Relaxed surfaces of Rb4Ba6Ni5Ir5O30 (R-3m)

Miller indices refer to the conventional cell with roughly a = 5.8 Å, c = 71.7 Å. A slab's termination, or an adsorbate's site, needn't be the most stable one. Unless it was free, the lattice is the bulk crystal's, which may come from another functional.

A (01-12) slab (18 Ba, 15 Ir, 15 Ni, 90 O and 12 Rb atoms, net moment 39.7 μB), relaxed in r2SCAN with the first 56 atoms held:
150
Lattice="5.781 0 0 0 24.1115 0 0 0 30.4222" pbc="T T F"
O 0 14.881 12.215
Rb 2.89 14.668 12.4
Ni 0 3.727 12.556
Ni 2.89 18.306 12.908
Rb 0 7.365 13.064
O 2.89 7.151 13.249
Rb 2.89 22.001 13.425
O 1.508 4.7 13.571
O 4.273 4.7 13.571
O 0 21.691 13.622
Ba 0 12.441 13.774
O 2.89 12.178 13.941
O 1.386 19.243 13.916
O 4.395 19.243 13.916
Ba 2.89 2.16 14.022
O 0 2.429 14.128
O 1.62 9.466 14.302
O 4.161 9.466 14.302
Ba 0 16.768 14.378
Ir 2.89 5.625 14.506
O 2.89 16.971 14.48
O 1.239 24.057 14.675
O 4.542 24.057 14.675
Ni 2.89 8.154 14.859
Ir 0 20.177 14.855
O 1.629 14.491 15.01
O 4.152 14.491 15.01
Ir 2.89 10.67 15.211
Ni 0 22.725 15.211
O 1.629 6.849 15.412
O 4.152 6.849 15.412
Ir 0 1.162 15.567
Ni 2.89 13.186 15.563
O 1.239 21.394 15.747
O 4.542 21.394 15.747
O 2.89 4.369 15.942
Ir 2.89 15.715 15.916
Ba 0 4.571 16.044
O 1.62 11.874 16.12
O 4.161 11.874 16.12
O 0 18.91 16.294
Ba 2.89 19.18 16.401
O 1.386 2.097 16.506
O 4.395 2.097 16.506
O 2.89 9.161 16.481
Ba 0 8.898 16.649
O 0 23.76 16.8
O 1.508 16.639 16.851
O 4.273 16.639 16.851
Rb 2.89 23.45 16.997
O 2.89 14.188 17.174
Rb 0 13.975 17.358
Ni 2.89 3.034 17.514
Ni 0 17.613 17.867
Rb 2.89 6.672 18.022
O 0 6.458 18.207
Rb 2.89 7.902 7.972
O 0 7.871 8.331
Rb 0 22.778 8.38
Ni 0 19.172 8.571
O 2.89 22.384 8.589
O 1.355 5.419 8.699
O 4.426 5.419 8.699
O 1.616 19.816 8.721
O 4.165 19.816 8.721
O 0 12.814 9.021
Ba 0 3.009 9.202
O 2.89 3.049 9.227
Ba 2.89 12.958 9.175
O 1.304 10.185 9.41
O 4.477 10.185 9.41
O 0 17.536 9.395
Ir 0 6.332 9.527
Ba 2.89 17.466 9.556
O 1.642 0.622 9.684
O 4.139 0.622 9.684
Ir 2.89 20.877 9.753
Ni 0 8.873 9.876
O 1.276 15.133 10.031
O 4.505 15.133 10.031
Ni 2.89 23.398 10.203
Ir 0 11.34 10.285
O 1.272 7.625 10.457
O 4.509 7.625 10.457
Ir 2.89 1.813 10.598
Ni 0 13.864 10.614
O 1.635 22.057 10.7
O 4.146 22.057 10.7
Ir 0 16.372 10.932
O 0 5.079 11.02
Ba 2.89 5.232 11.005
O 1.275 12.596 11.199
O 4.506 12.596 11.199
O 2.89 19.58 11.212
O 1.496 2.745 11.561
O 4.285 2.745 11.561
O 0 9.968 11.602
Ba 0 19.985 11.56
Ba 2.89 9.459 11.675
O 2.89 0.262 11.823
O 1.391 17.346 11.832
O 4.39 17.346 11.832
Rb 0 0.033 12.009
Rb 0 21.306 18.413
O 1.391 3.993 18.59
O 4.39 3.993 18.59
O 2.89 21.078 18.6
Ba 2.89 11.881 18.748
O 0 11.371 18.821
Ba 0 1.354 18.862
O 1.496 18.594 18.862
O 4.285 18.594 18.862
O 2.89 1.759 19.21
O 1.275 8.744 19.223
O 4.506 8.744 19.223
Ba 2.89 16.107 19.417
O 0 16.26 19.402
Ir 0 4.968 19.49
O 1.635 23.394 19.722
O 4.146 23.394 19.722
Ni 0 7.475 19.808
Ir 2.89 19.526 19.824
O 1.272 13.715 19.965
O 4.509 13.715 19.965
Ir 0 9.999 20.137
Ni 2.89 22.053 20.219
O 1.276 6.207 20.391
O 4.505 6.207 20.391
Ni 0 12.467 20.546
Ir 2.89 0.463 20.669
O 1.642 20.718 20.739
O 4.139 20.718 20.739
Ba 2.89 3.873 20.866
Ir 0 15.007 20.895
O 0 3.803 21.027
O 1.304 11.155 21.012
O 4.477 11.155 21.012
Ba 2.89 8.382 21.247
Ba 0 18.33 21.22
O 2.89 18.29 21.195
O 0 8.525 21.402
O 1.616 1.523 21.701
O 4.165 1.523 21.701
O 1.355 15.92 21.724
O 4.426 15.92 21.724
O 2.89 23.067 21.833
Ni 0 2.168 21.851
Rb 0 22.673 22.042
O 0 13.469 22.091
Rb 2.89 13.437 22.45

A (10-11) slab (18 Ba, 15 Ir, 15 Ni, 90 O and 12 Rb atoms, net moment 41.1 μB), relaxed in r2SCAN with the first 77 atoms held:
150
Lattice="5.781 0 0 -2.8905 23.9377 0 0 0 32.3617" pbc="T T F"
Ir 0 12.143 12.345
Ni 0 9.609 12.522
Ir 0 7.062 12.7
O -1.383 18.323 12.714
O 1.383 18.323 12.714
Ba 0 3.571 12.944
O 2.89 3.857 12.992
O -1.27 13.509 12.985
O 1.27 13.509 12.985
Rb 2.89 23.208 13.245
O 1.261 8.447 13.334
O 4.52 8.447 13.334
O 0 15.992 13.536
Ni 2.89 19.486 13.505
O 0 22.945 13.502
Rb 2.89 15.821 13.761
O 0 10.931 13.9
O 1.652 1.541 14.042
O 4.129 1.541 14.042
Ba 2.89 10.708 14.118
O -1.386 20.611 14.297
O 1.386 20.611 14.297
O 0 6.131 14.366
Ba 2.89 6.35 14.423
Ir 2.89 2.916 14.663
Ni 2.89 0.349 14.842
Ir 0 21.72 15.022
Ba 0 18.286 15.262
O 2.89 18.505 15.319
O 1.504 4.024 15.388
O 4.277 4.024 15.388
Ba 0 13.928 15.566
O -1.239 23.095 15.643
O 1.239 23.095 15.643
O 2.89 13.705 15.784
Rb 0 8.814 15.924
O 2.89 8.644 16.149
O 2.89 1.691 16.183
Ni 0 5.15 16.18
Rb 0 1.427 16.44
O -1.629 16.189 16.351
O 1.629 16.189 16.351
O 1.62 11.126 16.7
O 4.161 11.126 16.7
O 0 20.779 16.692
Ba 2.89 21.064 16.74
O 1.508 6.313 16.971
O 4.273 6.313 16.971
Ir 2.89 17.574 16.984
Ni 2.89 15.027 17.162
Ir 2.89 12.492 17.34
Ni 2.89 9.958 17.517
Ir 2.89 7.411 17.695
O -1.508 18.672 17.708
O 1.508 18.672 17.708
Ba 2.89 3.92 17.939
O 0 4.206 17.987
O -1.62 13.858 17.979
O 1.62 13.858 17.979
Rb 0 23.557 18.239
O 1.629 8.796 18.328
O 4.152 8.796 18.328
O 2.89 16.341 18.531
Ni 0 19.835 18.499
O 2.89 23.294 18.497
Rb 0 16.171 18.755
O 2.89 11.28 18.895
O 1.239 1.89 19.036
O 4.542 1.89 19.036
Ba 0 11.057 19.113
O -1.504 20.96 19.291
O 1.504 20.96 19.291
O 2.89 6.48 19.36
Ba 0 6.699 19.417
Ir 0 3.265 19.657
Ni 0 0.698 19.837
Ir 2.89 22.069 20.016
O 0 3.574 7.969
Ba 2.89 3.156 8.192
Rb 0 22.921 8.193
O 2.89 22.689 8.447
O 1.254 1.309 8.984
O 4.527 1.309 8.984
Ni 0 19.521 9.104
O -1.62 20.181 9.102
O 1.62 20.181 9.102
Ir 0 2.715 9.61
Ni 0 0.104 9.794
Ir 2.89 21.451 9.898
O 1.469 3.777 10.309
O 4.312 3.777 10.309
O 0 18.104 10.284
Ba 2.89 18.052 10.424
O -1.644 22.833 10.569
O 1.644 22.833 10.569
O 0 13.387 10.785
Rb 2.89 8.487 10.86
Ba 2.89 13.555 10.912
O 0 1.459 11.136
O 0 8.299 11.206
Ni 2.89 4.759 11.33
O -1.28 15.823 11.337
O 1.28 15.823 11.337
Rb 2.89 1.087 11.447
O 2.89 20.462 11.587
O -1.298 10.836 11.737
O 1.298 10.836 11.737
Ba 0 20.877 11.85
O 1.425 5.983 12.036
O 4.356 5.983 12.036
Ir 0 17.205 11.993
Ni 0 14.682 12.139
O 1.429 4.366 20.312
O 4.352 4.366 20.312
Ba 2.89 18.644 20.331
O 0 18.743 20.286
Ba 2.89 14.339 20.513
O -1.645 23.44 20.644
O 1.645 23.44 20.644
O 0 13.725 20.698
Rb 2.89 9.041 20.887
Ni 2.89 5.514 21.009
O 0 2.037 21.152
O 0 8.787 21.211
Rb 2.89 1.764 21.427
O -1.265 16.324 21.358
O 1.265 16.324 21.358
O 2.89 21.147 21.625
Ba 0 21.157 21.637
O -1.263 11.238 21.688
O 1.263 11.238 21.688
Ir 0 17.794 21.995
O 1.476 6.505 22.086
O 4.305 6.505 22.086
Ni 0 15.212 22.185
Ir 0 12.683 22.287
Ni 0 10.117 22.545
O -1.354 18.858 22.625
O 1.354 18.858 22.625
Ir 0 7.546 22.772
O -1.302 14.005 22.902
O 1.302 14.005 22.902
O 1.275 8.993 23.385
O 4.506 8.993 23.385
O 0 16.521 23.481
Ba 2.89 11.545 23.692
Rb 2.89 16.594 23.825
O 0 11.509 23.853
Ba 2.89 7.093 24.193
O 0 6.722 24.425

A (01-15) slab (18 Ba, 15 Ir, 15 Ni, 90 O and 12 Rb atoms, net moment 37.9 μB), relaxed in r2SCAN with the first 86 atoms held:
150
Lattice="5.781 0 0 2.8905 25.2953 0 0 0 32.4468" pbc="T T F"
Ir 5.781 3.564 12.266
Ba 2.89 9.708 12.644
O 1.504 12.225 12.676
O 4.277 12.225 12.676
Rb 5.781 15.026 12.735
O 1.261 7.351 12.817
O 4.52 7.351 12.817
O 5.781 9.886 12.784
O 2.89 14.683 12.868
Ni 2.89 20.921 13.027
Ni 5.781 5.963 13.104
O 5.781 1.836 13.216
Ba 2.89 1.545 13.328
O 1.27 4.567 13.393
O 4.511 4.567 13.393
Ir 2.89 12.957 13.78
Ir 5.781 8.373 13.946
Ba 5.781 19.096 14.157
O 4.398 21.676 14.213
O 7.164 21.676 14.213
Rb 2.89 24.388 14.239
O 2.89 19.34 14.314
O 4.129 16.797 14.364
O 7.433 16.797 14.364
O 5.781 24.142 14.378
Ni 2.89 15.386 14.629
O 5.781 6.63 14.88
O 2.89 11.433 14.943
O 1.652 13.975 14.893
O 4.129 13.975 14.893
Rb 2.89 6.385 15.019
O 1.383 9.097 15.044
O 4.398 9.097 15.044
Ba 5.781 11.676 15.1
Ir 5.781 22.399 15.311
Ir 2.89 17.816 15.478
O 1.62 0.911 15.865
O 4.161 0.911 15.865
Ba 5.781 3.932 15.93
O 2.89 3.641 16.042
Ni 2.89 9.852 16.231
Ni 5.781 24.81 16.154
O 2.89 16.09 16.39
O 4.52 23.422 16.44
O 7.042 23.422 16.44
Rb 5.781 15.746 16.522
O 5.781 20.886 16.474
O 4.277 18.548 16.581
O 7.285 18.548 16.581
Ba 2.89 21.065 16.613
Ir 2.89 1.913 16.992
Ba 5.781 8.056 17.371
O 1.386 10.574 17.403
O 4.395 10.574 17.403
O 1.629 5.699 17.544
O 4.152 5.699 17.544
O 2.89 8.235 17.51
Rb 2.89 13.375 17.461
O 5.781 13.032 17.594
Ni 2.89 4.311 17.83
Ni 5.781 19.269 17.753
O 2.89 0.185 17.942
O 1.62 2.915 18.119
O 4.161 2.915 18.119
Ba 2.89 25.189 18.054
Ir 5.781 11.306 18.506
Ir 2.89 6.722 18.672
Ba 2.89 17.445 18.884
O 4.273 20.025 18.94
O 7.289 20.025 18.94
O 5.781 17.688 19.041
Rb 5.781 22.737 18.965
O 4.542 15.146 19.09
O 7.02 15.146 19.09
O 2.89 22.491 19.104
Ni 5.781 13.735 19.355
O 2.89 4.979 19.606
O 4.542 12.324 19.62
O 7.02 12.324 19.62
Rb 5.781 4.733 19.745
O 5.781 9.782 19.669
O 1.508 7.445 19.771
O 4.273 7.445 19.771
Ba 2.89 10.025 19.826
Ir 2.89 20.748 20.038
Ir 5.781 16.164 20.204
Rb 2.89 16.613 7.893
O 4.313 13.878 8.118
O 7.249 13.878 8.118
O 5.781 16.251 8.111
Ir 5.781 14.488 8.899
Rb 2.89 0.59 9.342
O 4.538 18.375 9.599
O 7.024 18.375 9.599
Ba 2.89 20.861 9.595
O 5.781 20.864 9.602
O 4.247 23.335 9.586
O 7.315 23.335 9.586
O 5.781 0.525 9.714
Ni 5.781 16.959 9.863
O 5.781 12.829 10.145
O 4.574 15.552 10.135
O 6.988 15.552 10.135
Ba 2.89 13.575 10.412
Ir 2.89 24.075 10.571
Ir 5.781 19.389 10.714
O 1.308 2.667 11.188
O 4.473 2.667 11.188
O 5.781 5.345 11.345
Ni 5.781 1.196 11.436
Ba 2.89 5.287 11.449
O 5.781 17.642 11.634
Ni 5.781 11.879 11.684
O 4.168 25.169 11.735
O 7.394 25.169 11.735
Rb 2.89 17.42 11.777
O 4.387 20.14 11.838
O 7.175 20.14 11.838
O 2.89 22.552 11.791
Ba 5.781 22.682 11.801
Ba 2.89 2.354 20.643
O 4.145 24.582 20.595
O 7.417 24.582 20.595
O 5.781 2.003 20.748
Ni 5.781 7.889 20.703
Ni 2.89 23.158 20.902
O 5.781 14.463 21.099
Ba 5.781 19.438 21.184
O 4.167 21.789 21.185
O 7.395 21.789 21.185
Rb 2.89 14.081 21.253
O 2.89 19.286 21.292
O 4.52 17.005 21.467
O 7.042 17.005 21.467
Ir 5.781 0.297 21.76
Ni 2.89 17.519 21.852
Ba 2.89 6.187 22.097
O 1.279 4.06 22.219
O 4.502 4.06 22.219
O 5.781 6.747 22.165
Ni 5.781 2.715 22.517
Ba 5.781 23.707 22.47
O 2.89 23.806 22.663
O 1.29 1.251 22.806
O 4.491 1.251 22.806
Ir 5.781 5.161 23.427
O 5.781 3.406 24.237
O 1.41 5.835 24.329
O 4.371 5.835 24.329
Rb 2.89 3.19 24.622

A (0001) slab (6 Ba, 5 Ir, 5 Ni, 30 O and 4 Rb atoms, net moment 12.6 μB), relaxed in r2SCAN with the first 30 atoms held:
50
Lattice="5.781 0 0 -2.8905 5.0065 0 0 0 38.6748" pbc="T T F"
Ni 0 3.338 12.646
Rb 2.89 1.669 13.61
O 0 1.907 13.891
O -1.239 4.053 13.891
O 1.239 4.053 13.891
Ir 0 3.338 15.219
Ba 0 0 15.993
O -1.386 2.537 16.274
O 1.386 2.537 16.274
O 0 4.939 16.274
Ni 2.89 1.669 17.342
O 1.383 0.798 18.447
O 4.398 0.798 18.447
O 2.89 3.41 18.447
Ba 0 3.338 18.661
Ir 0 0 19.492
O 0 1.456 20.829
O -1.629 4.278 20.829
O 1.629 4.278 20.829
Rb 2.89 1.669 21.015
Ni 0 0 22.045
Ba 0 3.338 23.03
O 1.27 0.733 23.268
O 4.511 0.733 23.268
O 2.89 3.54 23.268
Ir 0 0 24.586
O 0 1.467 25.904
O -1.62 4.273 25.904
O 1.62 4.273 25.904
Ba 2.89 1.669 26.141
Ni 0 0 8.685
O 0 1.751 8.911
O -1.374 4.131 8.911
O 1.374 4.131 8.911
Ba 2.89 1.669 9.522
Ir 0 3.338 10.038
O -1.242 2.621 11.385
O 1.242 2.621 11.385
O 0 4.772 11.385
Rb 0 0 11.865
Ni 0 0 27.132
Rb 0 3.338 28.222
O 1.265 0.73 28.298
O 4.516 0.73 28.298
O 2.89 3.546 28.298
Ir 0 0 29.73
Ba 2.89 1.669 30.419
O 0 1.582 30.629
O -1.52 4.215 30.629
O 1.52 4.215 30.629
